Relaxed surfaces of GeTeScZr (R3m)

Miller indices refer to the conventional cell with roughly a = 4.0 Å, c = 20.4 Å. A slab's termination, or an adsorbate's site, needn't be the most stable one. Unless it was free, the lattice is the bulk crystal's, which may come from another functional.

A (10-14) slab (5 Ge, 5 Sc, 5 Te and 5 Zr atoms), relaxed in r2SCAN with the first 4 atoms held:
20
Lattice="3.9727 0 0 0 8.1703 0 0 0 26.6788" pbc="T T F"
Sc 0 0.109 13.194
Ge 1.986 1.924 13.348
Te 1.986 6.014 13.345
Zr 0 3.765 13.485
Te 1.986 2.132 7.463
Ge 1.986 6.256 7.54
Sc 0 4.446 7.73
Zr 0 8.089 7.925
Sc 1.986 6.359 10.348
Te 0 4.079 10.531
Ge 0 8.165 10.539
Zr 1.986 1.832 10.59
Sc 1.986 2.054 16.117
Te 0 7.944 16.089
Ge 0 3.841 16.167
Zr 1.986 5.681 16.349
Sc 0 3.963 18.793
Zr 0 7.586 18.849
Te 1.986 1.698 19.242
Ge 1.986 5.822 19.166

A (10-17) slab (7 Ge, 7 Sc, 7 Te and 7 Zr atoms), relaxed in r2SCAN with the first 12 atoms held:
28
Lattice="3.9727 0 0 -1.9864 10.4955 0 0 0 29.7539" pbc="T T F"
Te 1.986 1.298 11.933
Zr 1.986 9.667 12.677
Ge 0 7.858 13.045
Sc 1.986 6.069 13.389
Te 0 3.93 14.149
Zr 1.986 1.803 14.893
Ge 1.986 10.489 15.261
Sc 0 8.701 15.605
Te 1.986 6.561 16.365
Zr 0 4.435 17.109
Ge 1.986 2.626 17.478
Sc 0 0.837 17.821
Te 0 6.353 7.482
Zr 1.986 4.439 8.372
Ge 0 2.544 8.549
Sc 1.986 0.855 9.147
Te 1.986 9.163 9.633
Zr 0 7.07 10.374
Ge 1.986 5.242 10.87
Sc 0 3.43 11.206
Te 0 9.154 18.451
Zr 1.986 7.062 19.416
Ge 0 5.203 19.708
Sc 1.986 3.395 19.977
Te 0 1.438 21.038
Zr 0 9.674 21.18
Sc 0 6.444 22.032
Ge 1.986 8.138 22.131
